Relaxed structures from a DFT study of these cases:
- a Ga dangling bond (backed by three N) with added Cl near the interface of Al2O3 on Al0.25Ga0.75N(0001)
- a Ga dangling bond (backed by three N) near the interface of Al2O3 on Al0.25Ga0.75N(0001)

They can include metastable forms and reference structures, such as a clean host or a free molecule. Learned potentials proposed many of the starting structures, and made any amorphous part.

A periodic cell (Al71ClGa56H3N75O79, charge +2), relaxed in r2SCAN:
285
Lattice="11.4785 0 0 -0.4415 11.47 0 -0.3357 -0.4538 23.5157" pbc="T T T"
N 3.504 0.892 0.024
N 2.539 3.998 0.128
N 10.942 4.789 0.103
N 7.841 5.492 0.092
N 0.799 10.091 0.056
N 0.363 1.681 0.195
N 8.721 2.397 0.173
N 4.71 6.286 0.218
N 6.922 8.583 0.19
N 6.537 0.148 0.335
N 1.733 7.077 0.27
N 10.037 7.844 0.319
N 3.949 9.328 0.25
N 9.113 10.921 0.33
N 5.61 3.165 0.414
Ga 2.185 2.174 0.729
Ga 10.487 3.001 0.747
Ga 7.408 3.729 0.745
Ga 2.56 10.616 0.75
Al 5.168 1.389 0.8
Ga 4.294 4.492 0.811
Ga 1.211 5.253 0.795
Ga 9.58 6.006 0.805
Ga 6.539 6.763 0.789
Al 3.478 7.579 0.842
Ga 0.352 8.351 0.839
Ga 10.956 11.336 0.802
Al 8.284 0.708 0.892
Ga 8.668 9.09 0.897
Al 5.665 9.82 0.864
N 5.165 1.365 2.729
N 2.15 2.162 2.702
N 10.513 2.963 2.704
N 7.405 3.724 2.749
N 6.517 6.79 2.748
N 3.391 7.552 2.731
N 2.544 10.66 2.713
N 10.945 11.366 2.746
N 8.237 0.675 2.771
N 4.304 4.488 2.775
N 1.23 5.295 2.751
N 9.609 6.01 2.763
N 0.389 8.298 2.782
N 8.722 9.084 2.816
N 5.656 9.88 2.751
Ga 5.631 3.177 3.332
Ga 3.859 9.358 3.342
Al 6.509 0.159 3.36
Al 3.422 0.914 3.35
Ga 0.362 1.688 3.352
Ga 8.751 2.453 3.369
Ga 2.522 3.966 3.354
Ga 10.944 4.74 3.379
Ga 7.838 5.513 3.373
Ga 4.744 6.292 3.364
Al 1.674 7.037 3.369
Ga 10.071 7.803 3.376
Ga 6.951 8.574 3.403
Ga 0.803 10.104 3.387
Ga 9.167 10.881 3.391
N 6.516 0.165 5.255
N 3.391 0.886 5.259
N 0.307 1.716 5.308
N 8.78 2.466 5.326
N 5.641 3.208 5.289
N 2.537 3.968 5.304
N 10.922 4.697 5.339
N 7.809 5.535 5.324
N 4.789 6.305 5.318
N 1.656 7.024 5.267
N 10.031 7.826 5.327
N 3.829 9.375 5.293
N 0.82 10.114 5.331
N 9.169 10.828 5.345
N 6.984 8.549 5.351
Ga -0.087 -0.09 5.947
Ga 8.283 0.666 5.925
Ga 5.16 1.419 5.891
Ga 7.411 3.724 5.924
Ga 4.311 4.497 5.896
Ga 9.609 6.019 5.923
Al 6.525 6.799 5.911
Ga 3.414 7.572 5.912
Ga 0.342 8.318 5.931
Al 8.73 9.071 5.918
Ga 5.621 9.844 5.902
Al 2.541 10.618 5.923
Ga 2.088 2.18 5.95
Al 10.507 2.951 5.951
Ga 1.215 5.249 5.953
N 5.142 1.443 7.835
N 4.265 4.485 7.833
N 6.529 6.794 7.799
N 8.746 9.075 7.813
N 5.573 9.848 7.845
N 2.56 10.595 7.818
N -0.052 -0.06 7.901
N 8.28 0.69 7.89
N 2.05 2.218 7.923
N 10.495 2.894 7.862
N 7.438 3.689 7.877
N 1.244 5.213 7.925
N 9.613 5.998 7.865
N 3.421 7.606 7.858
N 0.342 8.304 7.877
Ga 6.467 0.17 8.442
Ga 5.623 3.225 8.438
Ga 4.748 6.29 8.413
Ga 6.958 8.606 8.438
Ga 3.383 0.908 8.508
Al 0.328 1.676 8.544
Al 8.751 2.442 8.452
Al 2.566 3.958 8.482
Ga 10.905 4.709 8.513
Ga 7.837 5.515 8.476
Ga 1.669 7.04 8.506
Ga 10.057 7.781 8.504
Al 3.84 9.358 8.463
Ga 0.805 10.082 8.533
Ga 9.213 10.854 8.455
N 4.759 6.272 10.326
N 3.832 9.393 10.349
N 6.413 0.187 10.39
N 8.773 2.435 10.361
N 5.606 3.259 10.372
N 2.65 3.968 10.391
N 7.808 5.524 10.423
N 10.055 7.749 10.444
N 6.928 8.693 10.373
N 9.231 10.858 10.398
N 3.358 0.877 10.474
N 0.297 1.669 10.494
N 10.864 4.682 10.484
N 1.679 7.015 10.472
N 0.837 10.033 10.493
Ga 8.252 0.634 10.829
Ga 7.4 3.705 10.927
Ga 1.231 5.189 10.895
Ga 5.107 1.505 11.018
Al 4.382 4.554 10.981
Ga 6.487 6.853 10.961
Ga 3.477 7.583 10.978
Ga 8.74 9.096 11.004
Al 5.564 9.892 10.988
Ga 2.08 2.216 11.068
Al 10.465 2.916 11.061
Ga 0.334 8.247 11.149
Al 2.54 10.581 11.11
Ga -0.06 -0.196 11.19
Ga 9.537 6.008 11.185
O 7.375 3.331 12.749
O 4.783 4.763 12.727
O 1.178 4.988 12.726
O 6.565 7.358 12.717
O 5.195 9.868 12.704
O 4.744 2.013 12.838
O 3.832 7.433 12.78
O 9.098 8.897 12.808
Cl 8.012 -0.032 12.899
O 10.418 2.98 12.882
O 2.543 10.78 12.895
O 1.872 2.416 12.988
O 8.995 6.115 13.008
O 0.251 7.875 13.041
O -0.266 10.723 12.991
Al 5.709 3.382 13.604
Al 8.12 7.643 13.558
Al 0.534 3.561 13.674
Al 5.258 8.29 13.695
Al 8.801 2.904 13.791
Al 3.99 5.992 13.811
Al 0.866 6.384 13.781
Al 4.11 10.757 13.855
Al 3.328 2.159 13.973
Al 10.566 9.174 13.963
Al 1.123 11.147 14.175
O -0.341 5.392 14.613
O 2.411 6.158 14.678
O 6.948 8.584 14.743
O 5.56 0.401 14.828
O 8.784 1.448 14.835
O 4.131 3.571 14.795
Al 9.366 5.764 14.794
O 5.094 6.777 14.913
O 4.204 9.313 14.878
O 3.127 0.656 14.958
O 9.624 7.633 14.996
O 0.454 0.807 15.086
O 6.689 2.946 15.074
O 9.054 4.027 15.063
O 0.737 9.649 15.128
O 9.47 10.205 15.122
Al 10.193 0.444 15.341
Al 7.059 1.122 15.443
O 0.851 3.359 15.412
O 7.544 5.908 15.484
Al 7.987 9.566 15.836
Al 6.5 7.257 15.999
Al 7.524 4.187 16.142
Al 4.539 0.75 16.339
Al -0.121 4.755 16.337
Al 2.346 6.358 16.441
O 7.278 11.043 16.416
Al 4.35 3.886 16.534
Al 0.559 1.937 16.567
Al 4.011 9.042 16.568
O 9.747 5.729 16.837
O 2.498 8.109 16.764
Al 0.982 9.138 16.787
O 10.376 1.21 16.901
O 0.745 6.125 16.936
Al 9.64 7.511 16.919
O 6.149 1.37 17.045
O 3.797 2.278 17.039
O 7.977 8.195 16.979
O 5.935 4.498 17.129
O 5.303 7.965 17.218
O 3.274 5.113 17.291
O 10.803 8.807 17.328
O 3.947 10.68 17.309
O -0.216 3.414 17.558
O 8.484 3.723 17.654
Al 7.163 0.315 17.936
O 1.542 1.331 18.008
Al 9.607 2.398 17.963
O 1.574 9.835 18.38
Al 9.079 5.27 18.552
O 8.46 1.153 18.688
Al 3.141 2.198 18.66
Al 5.899 4.626 18.91
O 9.716 7.139 18.893
Al 5.068 7.609 18.939
Al 10.266 9.221 19.007
Al 1.515 -0.082 19.144
O 5.899 10.734 19.097
O 2.103 3.589 19.204
Al 2.93 5.227 19.223
O 8.671 10.053 19.211
Al 4.084 10.594 19.216
O -0.633 10.934 19.247
Al 0.267 3.381 19.347
O 4.66 5.939 19.286
O 3.747 8.752 19.276
O 4.81 3.24 19.356
O 1.696 6.568 19.376
O 3.418 0.581 19.492
O 10.553 2.081 19.508
O 10.627 4.848 19.517
Al 1.952 8.374 19.526
Al 9.834 0.412 19.571
O 7.501 5.133 19.559
Al -0.176 6.587 19.696
Al 7.1 9.622 19.725
O 6.498 8.023 19.806
O 0.128 8.44 19.963
O 1.614 -0.317 21.043
Al 5.195 2.892 21.064
O 0.561 3.537 21.227
O 3.058 5.033 21.155
O 4.001 10.542 21.195
O 9.249 0.538 21.3
O 6.624 1.985 21.34
O 2.054 8.601 21.348
O 3.518 2.257 21.479
O 8.898 3.755 21.469
O 5.763 4.622 21.458
Al 7.563 5.032 21.493
O 10.816 6.29 21.463
O 7.221 9.674 21.503
Al 3.227 0.399 21.556
O 7.999 6.818 21.612
O 4.822 7.543 21.604
O 10.005 9.197 21.61
Al 0.478 9.527 21.622
Al 10.579 4.464 21.691
Al 6.618 7.988 21.748
Al 8.298 2.035 21.791
Al 2.257 3.567 21.758
Al 4.463 5.802 21.862
Al 3.677 8.926 21.895
Al 9.617 7.456 22.003
Al 8.734 10.396 22.024
H 0.026 1.206 22.688
H 6.21 -0.31 22.824
H 1.359 6.648 22.764

A periodic cell (Al71ClGa56H3N75O79, charge +2), relaxed in r2SCAN:
285
Lattice="11.4785 0 0 -0.4415 11.47 0 -0.3357 -0.4538 23.5157" pbc="T T T"
N 3.484 0.89 0.016
N 5.57 3.181 0.044
N 2.523 4.002 0.119
N 10.94 4.797 0.114
N 7.834 5.497 0.07
N 0.792 10.095 0.069
N 0.345 1.683 0.204
N 8.713 2.4 0.161
N 4.703 6.293 0.203
N 6.915 8.597 0.196
N 6.529 0.168 0.328
N 1.726 7.084 0.275
N 10.03 7.849 0.338
N 3.941 9.332 0.257
N 9.105 10.925 0.346
Al 5.165 1.462 0.721
Ga 2.174 2.183 0.71
Ga 10.466 3.011 0.742
Ga 7.338 3.723 0.679
Ga 2.558 10.627 0.75
Ga 4.313 4.468 0.758
Ga 1.212 5.256 0.792
Ga 9.562 6.001 0.801
Ga 6.529 6.765 0.772
Al 3.477 7.575 0.837
Ga 0.348 8.354 0.845
Ga 10.947 11.341 0.809
Al 8.274 0.724 0.887
Ga 8.658 9.096 0.905
Al 5.655 9.84 0.857
N 5.155 1.397 2.675
N 2.139 2.174 2.694
N 10.502 2.975 2.707
N 7.384 3.732 2.691
N 4.3 4.495 2.724
N 6.507 6.801 2.733
N 3.384 7.561 2.729
N 2.538 10.672 2.718
N 8.227 0.688 2.782
N 1.227 5.307 2.752
N 9.599 6.016 2.761
N 0.384 8.308 2.793
N 8.713 9.098 2.837
N 5.645 9.897 2.751
N 10.932 11.374 2.768
Al 6.479 0.188 3.327
Al 3.424 0.936 3.32
Ga 0.357 1.709 3.332
Ga 8.723 2.491 3.337
Ga 5.621 3.201 3.301
Ga 2.534 3.98 3.327
Ga 7.819 5.51 3.341
Ga 4.736 6.286 3.338
Ga 3.85 9.364 3.33
Ga 10.941 4.755 3.363
Al 1.672 7.045 3.363
Ga 10.063 7.803 3.364
Ga 6.93 8.577 3.385
Ga 0.801 10.112 3.379
Ga 9.15 10.896 3.389
N 6.493 0.183 5.248
N 3.381 0.898 5.246
N 0.304 1.731 5.305
N 8.769 2.492 5.325
N 5.626 3.223 5.268
N 2.528 3.981 5.29
N 10.918 4.712 5.332
N 7.8 5.557 5.304
N 4.779 6.318 5.304
N 1.653 7.038 5.268
N 10.028 7.834 5.327
N 6.967 8.559 5.347
N 3.821 9.387 5.29
N 0.817 10.124 5.339
N 9.15 10.847 5.413
Ga -0.059 -0.065 5.906
Ga 8.237 0.719 5.86
Ga 5.138 1.45 5.87
Ga 2.089 2.203 5.932
Al 10.506 2.972 5.925
Ga 7.385 3.759 5.888
Ga 4.3 4.515 5.873
Ga 1.212 5.26 5.936
Ga 9.596 6.021 5.904
Al 6.51 6.804 5.895
Ga 3.415 7.58 5.901
Ga 0.339 8.322 5.922
Al 8.71 9.046 5.88
Ga 5.608 9.854 5.882
Al 2.542 10.633 5.912
N 5.119 1.466 7.828
N 10.505 2.918 7.841
N 7.414 3.728 7.847
N 4.255 4.5 7.822
N 6.521 6.813 7.791
N 8.732 9.069 7.818
N 5.562 9.858 7.84
N 2.552 10.61 7.822
N -0.07 -0.048 7.933
N 2.035 2.23 7.92
N 1.245 5.231 7.921
N 9.609 6.013 7.856
N 3.421 7.622 7.861
N 0.34 8.317 7.878
N 8.246 0.733 7.957
Ga 9.173 10.875 8.078
Ga 6.387 0.171 8.42
Al 8.757 2.542 8.387
Ga 5.609 3.251 8.422
Ga 4.743 6.299 8.406
Ga 6.931 8.607 8.437
Ga 3.361 0.928 8.505
Al 0.32 1.705 8.547
Al 2.562 3.974 8.472
Ga 10.913 4.737 8.501
Ga 7.83 5.543 8.461
Ga 1.676 7.051 8.501
Ga 10.072 7.774 8.502
Al 3.832 9.367 8.463
Ga 0.809 10.078 8.535
N 8.785 2.546 10.292
N 4.767 6.279 10.328
N 6.399 0.207 10.418
N 5.6 3.274 10.362
N 2.654 3.98 10.384
N 7.818 5.553 10.418
N 10.077 7.751 10.445
N 6.941 8.705 10.37
N 3.861 9.413 10.361
Ga 8.174 0.794 10.491
N 3.348 0.889 10.477
N 0.294 1.677 10.504
N 10.882 4.698 10.475
N 1.698 7.034 10.476
N 0.856 10.037 10.496
Ga 7.378 3.758 10.923
Ga 1.244 5.207 10.894
N 9.154 10.922 10.875
Ga 5.077 1.542 11.032
Al 4.379 4.567 10.988
Ga 6.49 6.858 10.97
Ga 3.497 7.596 10.981
Ga 8.731 8.989 11.047
Al 5.59 9.895 10.997
Ga 2.086 2.247 11.082
Al 10.471 2.946 11.066
Al 2.569 10.592 11.12
Ga 9.551 5.992 11.201
Ga 0.353 8.247 11.169
Ga 0.065 -0.157 11.253
Cl 8.983 0.056 12.535
O 7.341 3.291 12.724
O 4.772 4.758 12.744
O 1.191 4.986 12.716
O 6.629 7.34 12.725
O 5.366 9.915 12.732
O 4.72 2.018 12.845
O 3.908 7.48 12.775
O 9.129 8.839 12.839
O 10.397 2.996 12.877
O 2.617 10.768 12.908
O 1.861 2.421 12.99
O 9.015 6.04 13.03
O -0.17 10.671 13.006
O 0.269 7.842 13.053
Al 5.688 3.367 13.639
Al 8.174 7.578 13.607
Al 0.511 3.588 13.695
Al 5.354 8.291 13.712
Al 8.759 2.89 13.771
Al 4.024 6.032 13.802
Al 0.875 6.352 13.804
Al 4.184 10.73 13.841
Al 3.303 2.161 14.003
Al 10.619 9.121 14.001
Al 1.167 11.124 14.226
O 8.676 1.248 14.548
O -0.328 5.293 14.586
O 2.448 6.155 14.652
O 5.549 0.413 14.814
O 4.168 3.52 14.845
Al 9.38 5.677 14.841
O 6.996 8.552 14.761
O 5.136 6.77 14.917
O 4.278 9.304 14.873
O 3.101 0.671 14.999
O 9.66 7.571 15
O 0.448 0.77 15.077
O 6.729 2.911 15.075
O 9.052 3.93 15.097
O 0.758 9.606 15.136
O 9.484 10.175 15.11
Al 10.183 0.426 15.278
O 0.904 3.333 15.414
Al 7.038 1.086 15.454
O 7.553 5.852 15.512
Al 8.015 9.54 15.866
Al 6.531 7.227 16.031
Al 7.505 4.143 16.204
Al 4.511 0.754 16.371
Al -0.072 4.737 16.352
Al 2.389 6.362 16.421
O 7.292 11.029 16.409
Al 0.563 1.925 16.565
Al 4.349 3.863 16.595
Al 4.054 9.034 16.568
O 10.282 1.329 16.749
O 2.546 8.104 16.736
O 9.777 5.677 16.816
O 0.752 6.187 16.82
Al 1.004 9.085 16.797
Al 9.677 7.46 16.934
O 6.156 1.345 17.043
O 8.01 8.154 16.98
O 3.813 2.266 17.134
O 5.935 4.43 17.222
O 5.331 7.946 17.23
O 3.265 5.11 17.294
O 10.81 8.786 17.312
O 3.962 10.664 17.302
O -0.184 3.415 17.562
O 8.488 3.714 17.686
Al 7.167 0.298 17.948
O 1.51 1.311 17.989
Al 9.61 2.397 17.969
O 1.573 9.798 18.373
Al 9.084 5.25 18.578
O 8.493 1.114 18.659
Al 3.278 2.236 18.824
O 9.729 7.101 18.862
Al 5.072 7.583 18.955
Al 10.279 9.223 18.985
Al 1.524 -0.087 19.104
Al 5.89 4.551 19.057
O 5.902 10.71 19.093
O 2.109 3.588 19.219
O 8.677 10.023 19.21
Al 4.086 10.57 19.229
O -0.633 10.931 19.182
Al 2.921 5.223 19.252
O 4.646 5.919 19.305
O 1.675 6.562 19.349
O 3.745 8.73 19.271
Al 0.285 3.361 19.351
O 3.399 0.526 19.473
O 10.562 2.062 19.484
O 4.794 3.189 19.522
O 10.645 4.839 19.514
Al 1.946 8.364 19.538
Al 9.847 0.396 19.58
O 7.524 5.134 19.579
Al -0.184 6.577 19.714
Al 7.106 9.609 19.736
O 6.5 8.013 19.814
O 0.111 8.431 19.964
O 1.579 -0.346 21.023
O 6.701 1.979 21.225
O 0.54 3.52 21.228
O 3.032 5.044 21.175
O 3.982 10.531 21.197
O 9.29 0.529 21.303
O 3.402 2.206 21.426
Al 5.22 2.848 21.413
O 5.784 4.673 21.421
O 2.042 8.583 21.355
Al 3.178 0.378 21.548
O 8.919 3.763 21.474
Al 7.58 5.048 21.513
O 10.809 6.29 21.472
O 7.225 9.681 21.508
O 8.011 6.843 21.614
O 4.819 7.557 21.601
O 10.01 9.201 21.631
Al 0.465 9.519 21.631
Al 10.581 4.462 21.707
Al 8.32 2.035 21.773
Al 2.233 3.555 21.751
Al 4.461 5.812 21.849
Al 6.618 7.993 21.759
Al 3.666 8.921 21.905
Al 9.618 7.463 22.024
Al 8.737 10.398 22.039
H 0 1.201 22.697
H 6.228 -0.301 22.817
H 1.355 6.653 22.769

A periodic cell (Al71ClGa56H3N75O79, charge +1, net moment 1 μB), relaxed in r2SCAN:
285
Lattice="11.4785 0 0 -0.4415 11.47 0 -0.3357 -0.4538 23.5157" pbc="T T T"
N 3.511 0.892 0.018
N 0.802 10.091 0.048
N 2.541 3.998 0.117
N 10.946 4.787 0.095
N 7.846 5.49 0.066
N 0.371 1.678 0.189
N 8.731 2.393 0.165
N 4.712 6.289 0.201
N 6.927 8.582 0.178
N 3.956 9.329 0.244
N 6.544 0.144 0.329
N 1.737 7.076 0.262
N 10.042 7.844 0.307
N 9.118 10.921 0.322
N 5.616 3.161 0.457
Ga 2.19 2.175 0.73
Ga 10.495 2.998 0.747
Ga 2.562 10.614 0.747
Al 5.166 1.358 0.815
Ga 7.45 3.741 0.766
Ga 4.274 4.518 0.822
Ga 1.211 5.253 0.793
Ga 9.582 6.006 0.8
Ga 6.546 6.76 0.785
Al 3.483 7.58 0.837
Ga 0.355 8.349 0.836
Ga 10.96 11.335 0.801
Al 8.291 0.708 0.892
Ga 8.673 9.088 0.893
Al 5.674 9.814 0.863
N 5.169 1.361 2.723
N 2.157 2.162 2.697
N 10.52 2.961 2.699
N 7.418 3.721 2.734
N 1.237 5.294 2.744
N 6.523 6.785 2.734
N 3.397 7.551 2.722
N 5.663 9.878 2.746
N 2.55 10.66 2.707
N 10.95 11.364 2.742
N 8.242 0.673 2.767
N 4.309 4.489 2.759
N 9.614 6.006 2.753
N 0.394 8.296 2.776
N 8.727 9.081 2.807
Ga 5.642 3.184 3.335
Ga 3.865 9.355 3.341
Al 6.514 0.158 3.363
Al 3.427 0.914 3.353
Ga 0.367 1.688 3.352
Ga 8.752 2.455 3.375
Ga 2.533 3.966 3.357
Ga 10.949 4.739 3.379
Ga 7.841 5.509 3.378
Ga 4.753 6.29 3.367
Al 1.68 7.035 3.366
Ga 10.073 7.798 3.375
Ga 6.956 8.567 3.402
Ga 0.807 10.102 3.386
Ga 9.169 10.878 3.392
N 6.523 0.162 5.253
N 3.395 0.883 5.256
N 0.313 1.713 5.306
N 8.788 2.461 5.325
N 5.646 3.206 5.282
N 2.54 3.965 5.3
N 10.927 4.693 5.335
N 7.814 5.535 5.321
N 4.796 6.306 5.314
N 1.662 7.021 5.262
N 10.037 7.823 5.322
N 6.99 8.545 5.346
N 3.834 9.374 5.287
N 0.826 10.111 5.328
N 9.175 10.824 5.342
Ga -0.082 -0.094 5.947
Ga 8.289 0.664 5.928
Ga 5.168 1.42 5.89
Ga 7.418 3.723 5.921
Ga 4.318 4.497 5.893
Ga 9.611 6.014 5.924
Al 6.531 6.795 5.915
Ga 3.422 7.569 5.911
Ga 0.347 8.314 5.93
Al 8.735 9.066 5.918
Ga 5.628 9.842 5.903
Al 2.547 10.617 5.921
Ga 2.094 2.18 5.951
Al 10.509 2.947 5.951
Ga 1.219 5.246 5.952
N 5.146 1.443 7.83
N 4.27 4.484 7.83
N 6.535 6.795 7.798
N 8.752 9.073 7.809
N 5.576 9.845 7.841
N 2.566 10.593 7.816
N -0.046 -0.061 7.899
N 8.284 0.688 7.889
N 2.055 2.218 7.923
N 10.5 2.892 7.861
N 7.443 3.687 7.873
N 1.249 5.211 7.924
N 9.62 5.996 7.863
N 3.425 7.606 7.857
N 0.347 8.303 7.875
Ga 6.468 0.168 8.441
Ga 5.629 3.224 8.433
Ga 4.755 6.291 8.408
Ga 6.962 8.606 8.438
Ga 3.39 0.907 8.503
Al 0.331 1.675 8.542
Al 8.753 2.439 8.45
Al 2.572 3.959 8.479
Ga 10.908 4.708 8.511
Ga 7.841 5.514 8.471
Ga 1.674 7.039 8.505
Ga 10.061 7.778 8.502
Al 3.847 9.357 8.461
Ga 0.81 10.08 8.531
Ga 9.216 10.851 8.454
N 4.764 6.272 10.323
N 3.839 9.392 10.348
N 6.415 0.185 10.386
N 8.778 2.434 10.359
N 5.612 3.259 10.37
N 2.655 3.969 10.389
N 7.813 5.523 10.421
N 10.062 7.75 10.442
N 6.936 8.693 10.371
N 9.237 10.858 10.394
N 3.364 0.876 10.472
N 0.302 1.669 10.492
N 10.87 4.68 10.484
N 1.684 7.013 10.474
N 0.844 10.034 10.492
Ga 8.254 0.629 10.826
Ga 7.409 3.705 10.923
Ga 1.234 5.187 10.892
Ga 5.117 1.503 11.008
Al 4.39 4.556 10.973
Ga 6.495 6.857 10.953
Ga 3.483 7.582 10.972
Ga 8.747 9.098 10.999
Al 5.575 9.892 10.982
Ga 2.086 2.215 11.056
Al 10.466 2.914 11.056
Ga 0.337 8.248 11.143
Al 2.547 10.582 11.106
Ga -0.058 -0.196 11.184
Ga 9.54 6.01 11.174
O 4.786 4.763 12.722
O 1.177 4.983 12.727
O 6.564 7.347 12.717
O 5.209 9.859 12.7
O 4.752 2.015 12.835
O 7.385 3.336 12.75
O 3.83 7.428 12.779
O 9.099 8.905 12.808
Cl 8.042 0.004 12.903
O 10.425 2.972 12.882
O 2.556 10.787 12.896
O 1.88 2.411 12.983
O 9.001 6.125 13.002
O 0.256 7.881 13.042
O -0.256 10.723 12.988
Al 8.118 7.649 13.543
Al 5.716 3.387 13.591
Al 0.544 3.545 13.664
Al 5.262 8.281 13.684
Al 8.808 2.894 13.795
Al 3.99 5.987 13.809
Al 0.867 6.386 13.774
Al 4.128 10.747 13.839
Al 3.337 2.162 13.965
Al 10.564 9.182 13.952
Al 1.126 11.157 14.172
O -0.339 5.416 14.622
O 2.41 6.16 14.678
O 6.949 8.581 14.739
O 5.557 0.4 14.822
O 4.127 3.582 14.787
Al 9.367 5.775 14.777
O 8.79 1.479 14.894
O 5.091 6.772 14.915
O 4.206 9.309 14.871
O 3.118 0.672 14.964
O 9.626 7.642 14.998
O 0.446 0.818 15.075
O 6.681 2.953 15.071
O 9.059 4.042 15.051
O 0.748 9.664 15.133
O 9.476 10.209 15.126
Al 10.187 0.448 15.352
Al 7.061 1.125 15.433
O 0.847 3.364 15.406
O 7.549 5.913 15.482
Al 7.989 9.564 15.826
Al 6.5 7.258 15.991
Al 7.533 4.191 16.129
Al 4.535 0.75 16.326
Al -0.126 4.757 16.331
Al 2.345 6.356 16.439
O 7.271 11.034 16.409
Al 4.36 3.89 16.523
Al 0.561 1.935 16.559
Al 4.011 9.041 16.559
O 9.747 5.734 16.845
O 2.496 8.108 16.765
Al 0.985 9.147 16.787
O 10.4 1.182 16.928
Al 9.64 7.516 16.912
O 6.146 1.368 17.037
O 3.8 2.282 17.026
O 0.753 6.106 16.957
O 7.977 8.199 16.978
O 5.942 4.51 17.118
O 5.304 7.969 17.213
O 3.284 5.115 17.287
O 10.811 8.805 17.33
O 3.944 10.68 17.301
O -0.22 3.409 17.549
O 8.488 3.721 17.645
Al 7.163 0.313 17.923
O 1.548 1.328 18.002
Al 9.61 2.392 17.952
O 1.58 9.841 18.381
Al 9.08 5.27 18.548
Al 3.135 2.198 18.64
O 8.457 1.154 18.679
Al 5.907 4.641 18.895
O 9.721 7.151 18.898
Al 5.072 7.616 18.933
Al 10.266 9.212 19.011
Al 1.515 -0.08 19.145
O 5.9 10.737 19.09
O 2.104 3.588 19.191
Al 2.935 5.227 19.212
O 8.673 10.056 19.198
Al 4.085 10.598 19.206
O 4.814 3.251 19.324
Al 0.266 3.382 19.338
O 4.665 5.946 19.279
O 3.751 8.756 19.269
O -0.629 10.929 19.258
O 1.706 6.571 19.377
O 3.426 0.591 19.487
O 10.554 2.081 19.503
O 10.631 4.85 19.507
Al 1.958 8.377 19.524
Al 9.834 0.412 19.561
O 7.505 5.136 19.554
Al -0.169 6.587 19.689
Al 7.103 9.627 19.717
O 6.502 8.027 19.796
O 0.138 8.44 19.962
O 1.624 -0.31 21.041
Al 5.202 2.897 21.015
O 3.062 5.033 21.141
O 0.568 3.539 21.216
O 4.007 10.545 21.187
O 9.243 0.539 21.289
O 2.062 8.608 21.344
O 6.612 1.993 21.361
O 5.761 4.617 21.447
O 3.542 2.266 21.482
O 8.901 3.751 21.459
Al 7.565 5.032 21.508
O 10.821 6.287 21.456
O 7.224 9.679 21.493
Al 3.24 0.405 21.553
O 8.005 6.823 21.598
O 4.827 7.546 21.591
O 10.007 9.199 21.598
Al 0.484 9.53 21.618
Al 10.581 4.46 21.689
Al 6.625 7.991 21.742
Al 8.293 2.035 21.791
Al 2.263 3.569 21.753
Al 4.466 5.804 21.85
Al 3.685 8.929 21.891
Al 9.621 7.455 21.994
Al 8.736 10.398 22.019
H 0.033 1.204 22.683
H 6.217 -0.312 22.818
H 1.362 6.646 22.757
